Relaxed structures from a DFT study of S on As's site at the As core of the 30° Shockley partial in GaAs (F-43m)

They can include metastable forms and reference structures, such as a clean host or a free molecule. Learned potentials proposed many of the starting structures, and made any amorphous part.

The defect in the dipole's cell (As287Ga288S, charge -1), relaxed in r2SCAN:
576
Lattice="21.4436 -19.6645 0.9696 20.3312 19.6645 -0.8532 0 0 16.0337" pbc="T T T"
As 12.495 9.401 -0.357
Ga 28.73 10.248 -0.284
As 17.187 6.123 -0.182
As 24.155 6.128 -0.152
Ga 26.461 6.948 -0.204
As 19.489 9.393 -0.162
As 26.433 9.402 -0.207
Ga 14.828 10.212 -0.231
Ga 21.808 10.211 -0.155
As 14.855 12.674 -0.203
Ga 17.244 3.668 -0.116
Ga 24.22 3.675 -0.099
Ga 19.51 6.938 -0.15
As 21.816 12.667 -0.118
Ga 17.186 13.486 -0.13
Ga 24.131 13.489 -0.144
As 24.169 15.946 -0.064
As 17.248 15.941 -0.043
Ga 19.578 16.774 -0.016
Ga 15.056 0.398 0.07
Ga 26.859 -2.859 0.237
As 12.741 -0.439 0.182
Ga 12.942 -2.886 0.29
As 29.296 -6.937 0.404
As 31.643 -3.584 0.396
Ga 10.683 -6.146 0.483
Ga 31.624 -6.067 0.497
As 10.65 -3.685 0.519
As 8.387 -6.977 0.605
Ga 6.153 -2.902 0.746
Ga 34 -2.805 0.863
As 6.351 -0.442 0.91
Ga 4.049 0.415 0.966
As 41.2 -0.426 1.1
Ga 38.919 0.415 1.162
As 4.242 2.872 1.211
As 34.162 -0.362 1.281
Ga 6.598 3.666 1.283
As 6.647 6.13 1.372
Ga 34.489 3.751 1.507
As 34.526 6.192 1.535
Ga 8.987 6.925 1.56
Ga 11.329 10.253 1.619
As 11.384 2.776 1.714
As 32.189 2.998 1.676
As 13.676 6.108 1.728
Ga 29.908 7 1.671
As 29.893 9.438 1.692
Ga 13.72 3.641 1.809
As 27.622 6.137 1.791
Ga 16.007 6.933 1.808
As 15.997 9.393 1.786
As 22.961 9.388 1.845
Ga 18.323 10.209 1.84
Ga 25.271 10.202 1.809
As 25.26 12.65 1.847
As 18.436 2.855 1.904
As 25.381 2.856 1.91
Ga 20.746 3.671 1.916
Ga 27.678 3.681 1.85
As 20.681 6.123 1.861
Ga 22.992 6.937 1.853
As 18.34 12.667 1.876
Ga 20.661 13.488 1.895
As 16.303 -0.425 2.045
As 23.217 -0.421 2.046
As 30.041 -0.407 1.955
Ga 18.589 0.405 2.03
Ga 25.517 0.403 2.009
As 20.709 15.944 1.978
Ga 23.027 16.781 1.961
As 18.729 -16.786 2.212
Ga 21.044 -15.958 2.181
As 21.044 -3.686 2.187
Ga 16.413 -2.876 2.196
Ga 23.356 -2.872 2.19
As 21.107 -13.502 2.255
Ga 16.5 -12.668 2.312
Ga 23.428 -12.684 2.267
As 16.504 -10.219 2.332
As 23.451 -10.228 2.293
Ga 18.813 -9.406 2.29
Ga 25.778 -9.419 2.341
As 18.791 -6.953 2.27
As 25.769 -6.96 2.31
Ga 14.166 -6.164 2.331
Ga 21.102 -6.139 2.257
As 14.126 -3.715 2.27
As 28.051 -3.679 2.285
Ga 30.372 -2.82 2.322
Ga 11.614 0.363 2.251
Ga 11.881 -9.449 2.427
As 11.873 -7.014 2.426
Ga 28.094 -6.136 2.381
Ga 32.168 0.657 2.378
As 30.451 -10.261 2.486
As 32.793 -6.934 2.537
Ga 7.233 -6.208 2.639
Ga 9.529 -3.005 2.627
As 7.229 -3.772 2.727
Ga 35.134 -6.149 2.759
As 35.188 -3.691 2.846
Ga 37.544 -2.889 2.94
As 2.842 -0.417 2.941
Ga 0.554 0.419 3.009
Ga 7.354 0.42 3.006
As 37.783 -0.436 3.15
Ga 35.502 0.368 3.249
As 9.525 -0.622 3.281
As 7.761 2.845 3.309
As 35.615 2.857 3.462
Ga 10.153 3.592 3.638
As 10.156 6.076 3.603
Ga 33.378 7.003 3.557
Ga 31.083 3.852 3.69
As 31.05 6.267 3.68
Ga 12.489 6.929 3.703
As 12.494 9.405 3.651
Ga 28.734 10.212 3.724
As 14.95 2.848 3.843
As 28.841 2.864 3.842
As 17.196 6.13 3.826
Ga 26.462 6.944 3.802
As 19.49 9.394 3.846
As 26.43 9.392 3.801
Ga 14.826 10.22 3.778
As 14.847 12.683 3.807
As 21.915 2.852 3.933
Ga 17.262 3.678 3.89
Ga 24.216 3.669 3.909
As 24.157 6.122 3.856
Ga 19.515 6.941 3.858
Ga 21.806 10.209 3.854
As 21.808 12.662 3.89
Ga 17.18 13.49 3.884
Ga 24.119 13.481 3.866
As 24.144 15.933 3.944
Ga 22.05 0.4 4.038
Ga 28.912 0.383 3.98
As 17.234 15.946 3.977
Ga 19.564 16.779 3.998
As 12.967 -0.464 4.134
As 19.752 -0.416 4.054
As 26.627 -0.421 4.057
Ga 15.21 0.406 4.053
As 22.187 -16.784 4.176
Ga 17.577 -15.963 4.234
Ga 24.521 -15.959 4.192
As 17.577 -3.689 4.208
As 24.532 -3.693 4.22
Ga 19.877 -2.867 4.179
As 17.639 -13.504 4.3
As 24.588 -13.502 4.271
Ga 19.951 -12.684 4.268
Ga 26.926 -12.705 4.344
As 19.967 -10.227 4.293
Ga 15.347 -9.41 4.347
Ga 22.284 -9.412 4.293
As 15.327 -6.963 4.332
As 22.267 -6.957 4.271
Ga 17.63 -6.14 4.274
Ga 24.588 -6.147 4.298
Ga 12.989 -2.926 4.288
Ga 26.848 -2.866 4.254
As 13.042 -10.225 4.428
As 26.954 -10.237 4.358
As 29.298 -6.936 4.412
As 31.657 -3.584 4.402
Ga 29.286 -9.412 4.465
Ga 10.736 -6.309 4.473
Ga 31.628 -6.068 4.503
As 10.759 -3.903 4.487
As 8.398 -7.016 4.612
Ga 6.11 -2.892 4.752
Ga 34.038 -2.844 4.857
As 6.157 -0.427 4.937
Ga 32.251 0.653 4.863
Ga 3.917 0.435 4.993
As 41.163 -0.42 5.123
Ga 38.872 0.414 5.199
As 4.224 2.881 5.227
As 34.373 -0.429 5.279
Ga 6.594 3.664 5.314
As 6.642 6.129 5.394
Ga 34.509 3.757 5.485
As 34.533 6.197 5.541
As 32.226 2.978 5.64
Ga 8.985 6.924 5.573
Ga 11.327 10.254 5.628
As 11.431 2.797 5.7
As 13.69 6.126 5.731
Ga 29.903 7.006 5.715
As 29.894 9.439 5.72
As 9.587 -0.635 5.837
Ga 13.744 3.667 5.808
Ga 27.669 3.684 5.83
As 27.617 6.139 5.802
Ga 16.017 6.944 5.814
As 16.001 9.4 5.792
Ga 18.326 10.21 5.848
Ga 25.275 10.207 5.816
As 25.27 12.657 5.85
As 18.442 2.858 5.916
As 25.374 2.856 5.92
Ga 20.75 3.673 5.928
As 20.685 6.126 5.87
Ga 22.996 6.939 5.86
As 22.965 9.392 5.853
As 18.34 12.665 5.883
Ga 20.659 13.486 5.904
As 30.239 -0.35 5.95
Ga 25.48 0.402 6.046
As 20.703 15.94 5.985
Ga 23.015 16.776 5.969
As 16.33 -0.42 6.084
As 23.191 -0.423 6.071
Ga 11.783 0.377 6.085
Ga 18.61 0.408 6.057
As 18.715 -16.786 6.224
Ga 21.033 -15.957 6.193
As 21.04 -3.686 6.201
Ga 16.425 -2.873 6.21
Ga 23.35 -2.873 6.204
As 21.103 -13.5 6.265
Ga 16.504 -12.664 6.319
Ga 23.426 -12.682 6.278
As 16.504 -10.216 6.345
As 23.452 -10.224 6.301
Ga 18.812 -9.404 6.302
Ga 25.78 -9.414 6.349
As 18.789 -6.952 6.284
As 25.777 -6.953 6.318
Ga 14.17 -6.166 6.347
Ga 21.099 -6.139 6.268
As 14.14 -3.717 6.293
As 28.074 -3.66 6.291
Ga 30.399 -2.783 6.321
Ga 28.104 -6.122 6.387
Ga 9.582 -3.028 6.443
As 30.45 -10.262 6.496
Ga 11.889 -9.465 6.465
As 11.889 -7.039 6.473
As 32.789 -6.933 6.548
Ga 7.242 -6.186 6.632
As 7.258 -3.746 6.702
Ga 35.129 -6.147 6.779
As 35.173 -3.687 6.881
Ga 7.495 0.358 6.894
Ga 37.524 -2.876 6.961
As 2.79 -0.425 6.969
Ga 0.53 0.423 7.028
As 37.706 -0.415 7.202
Ga 35.411 0.448 7.336
As 7.811 2.799 7.303
As 35.597 2.908 7.484
Ga 10.184 3.576 7.637
As 10.167 6.066 7.604
Ga 33.378 6.982 7.575
Ga 31.084 3.729 7.679
As 31.07 6.18 7.682
Ga 12.492 6.931 7.708
As 12.496 9.406 7.658
Ga 28.73 10.246 7.73
As 14.944 2.855 7.85
As 28.811 2.886 7.842
As 17.196 6.132 7.834
Ga 26.461 6.946 7.813
As 26.434 9.399 7.809
Ga 14.829 10.216 7.786
As 14.854 12.676 7.815
Ga 28.995 0.441 7.915
As 21.916 2.854 7.946
Ga 17.257 3.678 7.898
Ga 24.219 3.675 7.92
As 24.155 6.128 7.867
Ga 19.516 6.943 7.867
As 19.492 9.397 7.855
Ga 21.809 10.213 7.862
As 21.814 12.667 7.897
Ga 17.185 13.487 7.889
Ga 24.127 13.491 7.867
As 24.165 15.943 7.94
As 26.694 -0.409 8.036
As 17.243 15.942 7.976
Ga 19.571 16.775 8.007
As 12.867 -0.434 8.136
As 19.745 -0.416 8.086
Ga 15.137 0.406 8.052
Ga 22.038 0.401 8.065
As 22.182 -16.782 8.185
Ga 24.514 -15.952 8.203
As 17.572 -3.688 8.228
As 24.539 -3.686 8.228
Ga 19.872 -2.868 8.196
Ga 17.578 -15.956 8.251
As 17.638 -13.498 8.313
As 24.585 -13.497 8.282
Ga 19.951 -12.681 8.279
As 19.968 -10.224 8.304
Ga 22.285 -9.409 8.303
As 22.27 -6.953 8.281
Ga 17.625 -6.14 8.29
Ga 24.592 -6.142 8.305
Ga 12.958 -2.89 8.274
Ga 26.858 -2.858 8.255
Ga 26.924 -12.699 8.356
As 26.953 -10.233 8.368
Ga 15.344 -9.413 8.362
As 15.322 -6.964 8.352
As 29.295 -6.936 8.421
As 31.643 -3.584 8.414
As 13.042 -10.241 8.459
Ga 29.285 -9.411 8.473
Ga 10.715 -6.2 8.46
Ga 31.624 -6.067 8.514
As 10.698 -3.772 8.463
As 8.399 -6.983 8.613
Ga 6.139 -2.874 8.741
Ga 34 -2.805 8.882
As 6.252 -0.416 8.89
Ga 3.983 0.417 8.956
As 41.185 -0.426 9.141
Ga 38.91 0.414 9.193
As 4.235 2.87 9.221
As 34.166 -0.363 9.301
Ga 6.609 3.639 9.297
As 6.65 6.114 9.39
Ga 34.49 3.751 9.532
As 34.527 6.193 9.566
Ga 8.989 6.919 9.57
Ga 11.329 10.252 9.635
As 9.441 -0.568 9.705
As 11.422 2.792 9.711
As 32.19 2.998 9.695
As 13.689 6.126 9.739
Ga 29.909 7.008 9.69
As 29.892 9.447 9.711
Ga 13.729 3.664 9.815
As 27.623 6.141 9.809
Ga 16.015 6.944 9.822
As 16.002 9.402 9.803
Ga 25.274 10.212 9.822
As 18.432 2.858 9.926
As 25.381 2.858 9.929
Ga 20.742 3.672 9.936
Ga 27.678 3.684 9.869
As 20.681 6.125 9.879
Ga 22.993 6.94 9.871
As 22.965 9.393 9.861
Ga 18.328 10.215 9.857
As 18.344 12.672 9.894
As 25.271 12.661 9.854
Ga 20.666 13.491 9.911
As 30.043 -0.407 9.972
Ga 25.516 0.405 10.031
As 20.718 15.947 9.994
Ga 23.038 16.782 9.969
As 16.269 -0.414 10.093
As 23.215 -0.419 10.074
Ga 11.605 0.347 10.097
Ga 18.564 0.407 10.069
As 18.724 -16.787 10.232
Ga 21.038 -15.956 10.202
As 21.042 -3.684 10.213
Ga 16.398 -2.866 10.22
Ga 23.354 -2.871 10.212
As 21.106 -13.501 10.274
Ga 16.5 -12.666 10.335
Ga 23.427 -12.682 10.288
As 23.451 -10.226 10.311
Ga 18.812 -9.403 10.313
As 18.789 -6.951 10.296
As 25.769 -6.96 10.327
Ga 21.101 -6.138 10.278
As 14.106 -3.693 10.292
As 28.052 -3.679 10.303
Ga 30.372 -2.82 10.339
As 16.503 -10.216 10.359
Ga 25.778 -9.418 10.358
Ga 14.153 -6.143 10.354
Ga 28.094 -6.136 10.398
Ga 9.528 -2.852 10.45
Ga 32.171 0.657 10.397
As 30.452 -10.265 10.501
Ga 11.873 -9.415 10.467
As 11.854 -6.971 10.472
As 32.793 -6.935 10.555
Ga 7.241 -6.177 10.636
As 7.26 -3.743 10.701
Ga 35.135 -6.149 10.778
As 35.189 -3.691 10.865
Ga 7.578 0.366 10.911
Ga 37.546 -2.891 10.963
As 2.855 -0.418 10.97
Ga 0.567 0.417 11.045
As 37.784 -0.438 11.182
Ga 35.504 0.364 11.275
As 7.79 2.816 11.316
As 35.618 2.853 11.482
Ga 10.152 3.589 11.619
As 10.165 6.074 11.613
Ga 33.373 7.021 11.582
Ga 31.085 3.856 11.708
As 31.05 6.273 11.698
Ga 12.491 6.93 11.715
As 12.497 9.406 11.668
Ga 28.736 10.237 11.737
As 17.191 6.127 11.842
Ga 26.464 6.955 11.819
As 26.433 9.406 11.816
Ga 14.828 10.221 11.795
As 14.851 12.685 11.826
As 14.928 2.85 11.857
As 28.843 2.867 11.86
Ga 17.246 3.672 11.909
Ga 24.215 3.672 11.927
As 24.159 6.127 11.873
Ga 19.511 6.94 11.876
As 19.492 9.395 11.863
Ga 21.809 10.213 11.87
As 21.819 12.668 11.905
Ga 17.184 13.491 11.902
Ga 24.133 13.491 11.874
As 24.171 15.945 11.95
Ga 28.915 0.385 11.996
As 21.912 2.854 11.952
As 17.244 15.947 11.996
Ga 19.577 16.778 12.017
As 12.786 -0.44 12.138
As 19.732 -0.414 12.086
As 26.631 -0.421 12.073
Ga 15.078 0.402 12.078
Ga 22.036 0.401 12.063
As 22.193 -16.784 12.192
Ga 24.528 -15.96 12.201
As 17.559 -3.68 12.233
As 24.534 -3.693 12.238
Ga 19.864 -2.865 12.201
Ga 17.579 -15.964 12.255
As 17.642 -13.506 12.319
As 24.591 -13.503 12.288
Ga 19.953 -12.685 12.287
As 19.97 -10.228 12.311
Ga 22.286 -9.412 12.312
As 22.27 -6.958 12.289
Ga 17.62 -6.132 12.296
Ga 24.59 -6.147 12.315
Ga 12.94 -2.884 12.296
Ga 26.85 -2.866 12.271
Ga 26.931 -12.707 12.354
As 26.956 -10.239 12.373
Ga 15.342 -9.395 12.369
As 15.313 -6.946 12.356
As 29.299 -6.939 12.428
As 31.657 -3.585 12.419
As 13.033 -10.199 12.46
Ga 29.288 -9.415 12.479
Ga 10.687 -6.145 12.483
Ga 31.629 -6.069 12.52
As 10.652 -3.695 12.462
As 8.393 -6.984 12.62
Ga 6.149 -2.888 12.734
Ga 34.037 -2.846 12.875
As 6.329 -0.428 12.887
Ga 32.25 0.653 12.881
Ga 4.046 0.42 12.972
As 41.185 -0.422 13.156
Ga 38.888 0.412 13.227
As 4.247 2.875 13.231
As 34.369 -0.432 13.299
Ga 6.608 3.665 13.299
As 6.649 6.129 13.404
Ga 34.509 3.755 13.499
As 34.536 6.196 13.553
Ga 8.99 6.922 13.581
Ga 11.329 10.252 13.645
As 11.376 2.78 13.718
As 32.226 2.979 13.656
As 13.674 6.107 13.749
Ga 29.905 7.018 13.73
As 29.889 9.456 13.735
Ga 13.712 3.64 13.825
Ga 27.671 3.69 13.846
As 27.619 6.146 13.817
Ga 16.005 6.931 13.83
As 15.997 9.392 13.809
Ga 25.278 10.215 13.833
As 18.428 2.856 13.934
As 25.376 2.858 13.936
Ga 20.742 3.67 13.946
As 20.681 6.124 13.887
Ga 22.994 6.941 13.877
As 22.967 9.395 13.87
Ga 18.325 10.207 13.864
As 18.346 12.664 13.9
As 25.273 12.668 13.867
Ga 20.668 13.488 13.919
As 30.239 -0.35 13.967
As 20.726 15.944 14.001
Ga 23.048 16.779 13.98
As 16.242 -0.413 14.107
As 23.196 -0.423 14.083
Ga 11.631 0.361 14.145
Ga 18.55 0.405 14.075
Ga 25.483 0.404 14.06
As 18.723 -16.788 14.242
Ga 21.042 -15.961 14.209
As 21.04 -3.688 14.214
Ga 16.389 -2.864 14.229
Ga 23.351 -2.874 14.219
As 21.108 -13.504 14.282
Ga 16.505 -12.663 14.334
Ga 23.431 -12.685 14.294
As 23.455 -10.227 14.319
Ga 18.814 -9.404 14.317
As 18.79 -6.952 14.296
As 25.779 -6.954 14.333
Ga 21.1 -6.139 14.283
As 14.093 -3.689 14.308
As 28.075 -3.661 14.307
Ga 30.4 -2.784 14.338
As 16.506 -10.215 14.357
Ga 25.783 -9.415 14.363
Ga 14.147 -6.14 14.366
Ga 28.106 -6.124 14.403
S 9.524 -0.611 14.396
As 30.452 -10.263 14.512
Ga 11.866 -9.396 14.477
As 11.839 -6.943 14.485
Ga 9.537 -2.934 14.523
As 32.791 -6.934 14.566
Ga 7.248 -6.177 14.648
As 7.246 -3.728 14.721
Ga 35.131 -6.148 14.796
As 35.176 -3.688 14.898
Ga 7.476 0.393 14.931
Ga 37.527 -2.877 14.977
As 2.894 -0.42 14.972
Ga 0.601 0.417 15.041
As 37.704 -0.417 15.217
As 7.796 2.82 15.319
Ga 35.41 0.447 15.351
As 35.6 2.906 15.497
As 10.161 6.071 15.627
Ga 33.375 6.986 15.576
Ga 10.164 3.586 15.657
Ga 31.083 3.731 15.693
As 31.07 6.182 15.694
Ga 12.49 6.925 15.728
Ga 28.996 0.441 15.93
As 14.921 2.845 15.87
As 28.811 2.886 15.857
As 26.696 -0.41 16.049
As 21.917 2.853 15.959
As 19.744 -0.419 16.078
Ga 22.037 0.401 16.069
As 22.199 -16.785 16.2
Ga 24.53 -15.962 16.211
As 17.568 -3.69 16.23
As 24.541 -3.688 16.242
Ga 19.869 -2.87 16.204
Ga 17.581 -15.957 16.265
As 17.64 -13.499 16.326
As 24.592 -13.504 16.297
Ga 19.953 -12.683 16.293
As 19.971 -10.226 16.317
Ga 22.288 -9.41 16.318
As 22.273 -6.955 16.295
Ga 17.625 -6.142 16.298
Ga 24.594 -6.144 16.32
Ga 26.926 -12.696 16.364
As 13.039 -10.235 16.444
As 26.954 -10.232 16.382
Ga 15.344 -9.413 16.37
As 15.32 -6.964 16.352
Ga 29.287 -9.412 16.488
